Relaxed structures: Pm-3m ScAl3(110) on P63/mmc NiAs(10-10)

3 cells of ScAl3(110) on 4 of NiAs(10-10), with [1-11] along [1-210]; the film is strained by +1.7% and +0.1% in the plane and −0.1% along its normal. The learned potential PET-MAD placed the film on the substrate, for up to three pairs of terminations. DFT then relaxed up to 6 Å on each side of the interface, with the rest of the substrate held and the rest of the film rigid, and the same atoms of each slab alone.

The interface (36 Al, 32 As, 32 Ni and 12 Sc atoms), relaxed in r2SCAN+rVV10:
112
Lattice="7.1869 0 0 0 9.9983 0 0 0 35.84" pbc="T T F"
As -0.001 1.246 6.65
As 3.593 1.246 6.65
As -0.001 6.245 6.65
As 3.593 6.245 6.65
Ni 1.794 0.036 7.705
Ni 5.387 0.036 7.705
Ni 1.798 2.457 7.703
Ni 5.391 2.457 7.703
Ni 1.794 5.035 7.705
Ni 5.387 5.035 7.705
Ni 1.798 7.456 7.703
Ni 5.391 7.456 7.703
As 3.592 3.748 8.499
As 7.185 3.748 8.499
As 3.592 8.747 8.499
As 7.185 8.747 8.499
As 1.797 1.25 9.694
As 5.39 1.25 9.694
As 1.797 6.249 9.694
As 5.39 6.249 9.694
Ni 0.001 2.506 10.661
Ni 3.595 2.506 10.661
Ni 3.592 4.993 10.661
Ni 7.186 4.993 10.661
Ni 0.001 7.505 10.661
Ni 3.595 7.505 10.661
Ni 3.592 9.992 10.661
Ni 7.186 9.992 10.661
As 1.797 3.749 11.688
As 5.39 3.749 11.688
As 1.797 8.748 11.688
As 5.39 8.748 11.688
As 0 1.25 12.726
As 3.594 1.25 12.726
As 0 6.249 12.726
As 3.594 6.249 12.726
Ni 5.393 2.517 13.715
Ni 1.795 4.982 13.713
Ni 5.361 7.513 13.75
Ni 5.367 0.015 13.765
Ni 1.793 2.484 13.818
Ni 5.394 5.017 13.819
Ni 1.82 7.485 13.767
Ni 1.827 9.987 13.751
As 0 8.75 14.656
As 3.594 3.749 14.787
As 0 3.751 14.827
As 3.594 8.75 14.9
As 5.363 1.308 15.808
As 1.825 6.189 15.806
As 1.855 1.201 15.873
As 5.334 6.31 15.871
Ni 0.059 0.001 16.622
Ni 7.138 7.498 16.621
Ni 3.577 2.507 16.808
Ni 3.614 5 16.801
Ni 7.074 2.445 16.95
Ni 0.11 5.057 16.949
Ni 3.642 0.009 16.972
Ni 3.542 7.496 16.972
As 1.704 3.518 17.864
As 5.477 3.984 17.86
As 1.576 8.347 17.973
As 5.619 9.18 17.989
Sc 1.405 0.852 18.922
Sc 5.754 6.655 18.897
Al 5.864 1.865 19.167
Al 1.302 5.651 19.161
Al 3.591 8.764 19.331
Sc 3.589 3.762 19.531
Al 1.14 8.021 20.622
Al 6.036 9.503 20.631
Al 3.599 1.228 20.713
Al 3.572 6.3 20.706
Al 1.179 2.971 20.774
Al 5.995 4.556 20.775
Al 1.191 0.431 22.046
Al 5.983 7.096 22.042
Sc 5.98 2.069 22.106
Sc 1.193 5.459 22.103
Sc 3.587 8.763 22.152
Al 3.586 3.764 22.256
Al 1.159 7.949 23.549
Al 3.575 1.269 23.568
Al 1.183 2.925 23.592
Al 5.991 4.604 23.592
Al 3.598 6.259 23.565
Al 6.013 9.577 23.551
Sc 1.191 0.432 25.047
Al 5.982 2.096 25.032
Sc 3.586 3.765 25.047
Al 1.191 5.429 25.032
Sc 5.982 7.098 25.047
Al 3.587 8.762 25.032
Al 3.577 1.274 26.494
Al 1.2 2.923 26.49
Al 5.972 4.607 26.494
Al 3.596 6.256 26.49
Al 1.181 7.94 26.494
Al 5.991 9.589 26.49
Sc 5.982 2.097 27.883
Sc 1.191 5.43 27.883
Sc 3.586 8.763 27.883
Al 1.191 0.431 28.107
Al 3.586 3.764 28.107
Al 5.982 7.096 28.107
Al 3.533 1.303 29.288
Al 1.251 2.892 29.285
Al 5.929 4.636 29.288
Al 3.647 6.225 29.285
Al 1.137 7.969 29.288
Al 6.042 9.557 29.285

The strained slab of Pm-3m ScAl3(110) alone (36 Al and 12 Sc atoms), relaxed in r2SCAN+rVV10:
48
Lattice="7.1869 0 0 0 9.9983 0 0 0 23.04" pbc="T T F"
Sc 1.185 0.435 6.502
Al 5.976 2.101 6.518
Sc 3.581 3.768 6.502
Al 1.185 5.434 6.518
Sc 5.976 7.1 6.502
Al 3.581 8.767 6.518
Al 3.581 1.257 7.888
Al 1.185 2.945 7.887
Al 5.977 4.59 7.888
Al 3.581 6.278 7.887
Al 1.186 7.923 7.888
Al 5.976 9.61 7.887
Al 1.187 0.434 9.376
Sc 5.978 2.1 9.434
Al 3.582 3.767 9.376
Sc 1.186 5.433 9.434
Al 5.978 7.099 9.376
Sc 3.582 8.766 9.434
Al 3.564 1.284 10.801
Al 1.206 2.915 10.8
Al 5.959 4.617 10.801
Al 3.602 6.248 10.8
Al 1.168 7.95 10.801
Al 5.997 9.581 10.8
Sc 1.188 0.433 12.293
Al 5.979 2.098 12.278
Sc 3.583 3.766 12.293
Al 1.188 5.431 12.278
Sc 5.979 7.099 12.293
Al 3.584 8.764 12.278
Al 3.574 1.276 13.74
Al 1.197 2.925 13.736
Al 5.97 4.608 13.74
Al 3.593 6.258 13.736
Al 1.178 7.941 13.74
Al 5.988 9.59 13.736
Sc 5.979 2.099 15.129
Sc 1.188 5.432 15.129
Sc 3.583 8.764 15.129
Al 1.188 0.433 15.353
Al 3.583 3.765 15.353
Al 5.979 7.098 15.353
Al 3.53 1.305 16.534
Al 1.248 2.893 16.531
Al 5.926 4.638 16.534
Al 3.644 6.226 16.531
Al 1.135 7.97 16.534
Al 6.04 9.559 16.531

The interface (36 Al, 32 As, 32 Ni and 12 Sc atoms), relaxed in r2SCAN+rVV10:
112
Lattice="7.1869 0 0 0 9.9983 0 0 0 35.84" pbc="T T F"
As -0.001 1.246 6.559
As 3.593 1.246 6.559
As -0.001 6.245 6.559
As 3.593 6.245 6.559
Ni 1.794 0.036 7.614
Ni 5.387 0.036 7.614
Ni 1.798 2.457 7.611
Ni 5.391 2.457 7.611
Ni 1.794 5.035 7.614
Ni 5.387 5.035 7.614
Ni 1.798 7.456 7.611
Ni 5.391 7.456 7.611
As 3.592 3.748 8.408
As 7.185 3.748 8.408
As 3.592 8.747 8.408
As 7.185 8.747 8.408
As 1.797 1.25 9.602
As 5.39 1.25 9.602
As 1.797 6.249 9.602
As 5.39 6.249 9.602
Ni 0.001 2.506 10.569
Ni 3.595 2.506 10.569
Ni 3.592 4.993 10.569
Ni 7.186 4.993 10.569
Ni 0.001 7.505 10.569
Ni 3.595 7.505 10.569
Ni 3.592 9.992 10.569
Ni 7.186 9.992 10.569
As 1.797 3.749 11.597
As 5.39 3.749 11.597
As 1.797 8.748 11.597
As 5.39 8.748 11.597
As 0 1.25 12.634
As 3.594 1.25 12.634
As 0 6.249 12.634
As 3.594 6.249 12.634
Ni 5.403 2.513 13.645
Ni 1.805 5.003 13.626
Ni 1.784 2.498 13.669
Ni 5.389 5.026 13.699
Ni 1.784 7.498 13.679
Ni 5.412 7.502 13.708
Ni 1.781 9.981 13.654
Ni 5.399 9.995 13.668
As 0.013 3.809 14.636
As 3.585 3.786 14.62
As 3.596 8.657 14.717
As 7.184 8.753 14.835
As 1.78 1.13 15.709
As 5.438 1.227 15.71
As 1.849 6.352 15.738
As 5.438 6.393 15.873
Ni 0.076 2.486 16.567
Ni 3.588 2.466 16.563
Ni 3.59 5.058 16.649
Ni 3.61 9.963 16.611
Ni 0.1 5.059 16.651
Ni 7.149 0.038 16.965
Ni 0.156 7.554 17.001
Ni 3.53 7.503 17.107
As 5.381 3.787 17.433
As 1.78 3.627 17.854
As 1.885 8.964 18.129
As 5.219 9 18.136
Al 1.691 6.211 18.442
Al 3.868 1.184 18.61
Al 0.931 1.367 18.95
Al 3.823 4.779 19.25
Al 6.683 7.491 19.401
Al 5.994 2.946 19.574
Sc 3.763 7.367 20.423
Sc 5.955 0.398 20.636
Sc 1.314 3.922 20.643
Al 1.327 9.004 20.701
Al 6.009 5.429 20.776
Al 3.651 2.285 20.868
Al 1.286 6.459 22.029
Al 1.24 1.385 22.104
Al 3.656 4.798 22.122
Al 3.645 9.729 22.142
Al 6.079 3.017 22.235
Al 6.064 8.015 22.155
Al 3.66 7.231 23.534
Al 6.054 0.529 23.572
Sc 3.648 2.228 23.622
Al 1.276 3.92 23.564
Sc 6.07 5.558 23.614
Sc 1.272 8.895 23.593
Al 1.276 1.389 25.042
Al 6.053 3.065 25.044
Al 3.671 4.721 25.042
Al 1.262 6.397 25.044
Al 6.067 8.054 25.042
Al 3.658 9.73 25.044
Sc 6.058 0.561 26.419
Sc 1.267 3.894 26.419
Sc 3.662 7.227 26.419
Al 3.663 2.228 26.489
Al 6.059 5.56 26.489
Al 1.268 8.893 26.489
Al 1.255 1.407 27.977
Al 6.071 3.05 27.975
Al 3.65 4.74 27.977
Al 1.28 6.383 27.975
Al 6.046 8.073 27.977
Al 3.675 9.716 27.975
Al 6.057 0.562 29.341
Al 1.266 3.895 29.341
Al 3.662 7.228 29.341
Sc 3.66 2.229 29.37
Sc 6.056 5.561 29.37
Sc 1.264 8.894 29.37

The strained slab of Pm-3m ScAl3(110) alone (36 Al and 12 Sc atoms), relaxed in r2SCAN+rVV10:
48
Lattice="7.1869 0 0 0 9.9983 0 0 0 23.04" pbc="T T F"
Al 1.324 1.382 6.49
Al 6.026 3.102 6.489
Al 3.72 4.715 6.489
Al 1.234 6.434 6.489
Al 6.115 8.048 6.489
Al 3.631 9.767 6.489
Al 3.675 2.241 7.677
Al 6.07 5.575 7.677
Al 1.279 8.907 7.676
Sc 6.071 0.575 7.894
Sc 1.279 3.908 7.894
Sc 3.675 7.241 7.894
Al 1.298 1.396 9.29
Al 6.053 3.087 9.29
Al 3.693 4.729 9.29
Al 1.261 6.42 9.29
Al 6.089 8.062 9.29
Al 3.657 9.752 9.29
Al 6.071 0.575 10.726
Sc 3.675 2.241 10.733
Al 1.279 3.908 10.726
Sc 6.071 5.574 10.733
Al 3.675 7.241 10.726
Sc 1.28 8.907 10.733
Al 1.287 1.403 12.208
Al 6.064 3.079 12.211
Al 3.682 4.736 12.208
Al 1.273 6.412 12.211
Al 6.078 8.069 12.208
Al 3.669 9.745 12.211
Sc 6.069 0.576 13.585
Sc 1.278 3.909 13.585
Sc 3.673 7.242 13.585
Al 3.674 2.242 13.655
Al 6.07 5.575 13.655
Al 1.279 8.908 13.655
Al 1.266 1.421 15.144
Al 6.082 3.065 15.142
Al 3.661 4.754 15.144
Al 1.291 6.397 15.142
Al 6.057 8.087 15.144
Al 3.686 9.73 15.142
Al 6.068 0.577 16.507
Sc 3.671 2.243 16.536
Al 1.277 3.91 16.507
Sc 6.067 5.576 16.536
Al 3.673 7.242 16.507
Sc 1.275 8.909 16.536
